Relaxed crystal structures

SrGa4O7 (C2/c), relaxed in r2SCAN+rVV10:
{"group": "C2/c", "cell": {"a": 13.44, "b": 9.179, "c": 5.694, "beta": 105.75}, "sites": [["Sr", "4e", 0, 0.1867, 0.25], ["Ga", "8f", 0.1195, 0.4399, 0.7596], ["Ga", "8f", 0.1684, 0.0886, 0.7963], ["O", "4e", 0, 0.4643, 0.25], ["O", "8f", 0.1161, 0.0462, 0.0527], ["O", "8f", 0.1209, 0.2582, 0.6439], ["O", "8f", 0.1884, 0.4354, 0.0954]]}
